Relaxed crystal structures

Fe3Ni2Pt6Sn2 (I-43m), relaxed in r2SCAN:
{"group": "I-43m", "cell": {"a": 9.195}, "sites": [["Sn", "8c", 0.1673, 0.1673, 0.1673], ["Fe", "12e", 0.368, 0, 0], ["Ni", "8c", 0.398, 0.398, 0.398], ["Pt", "24g", 0.1885, 0.1885, 0.4662]]}

Fe4Ni6Pt3 (I-43m), relaxed in r2SCAN:
{"group": "I-43m", "cell": {"a": 8.649}, "sites": [["Fe", "8c", 0.1877, 0.1877, 0.1877], ["Pt", "12e", 0.3483, 0, 0], ["Fe", "8c", 0.3896, 0.3896, 0.3896], ["Ni", "24g", 0.1885, 0.1885, 0.4769]]}

Fe3Ni2Pd6Si2 (I-43m), relaxed in r2SCAN:
{"group": "I-43m", "cell": {"a": 8.819}, "sites": [["Si", "8c", 0.1628, 0.1628, 0.1628], ["Fe", "12e", 0.3601, 0, 0], ["Ni", "8c", 0.4042, 0.4042, 0.4042], ["Pd", "24g", 0.2005, 0.2005, 0.4455]]}
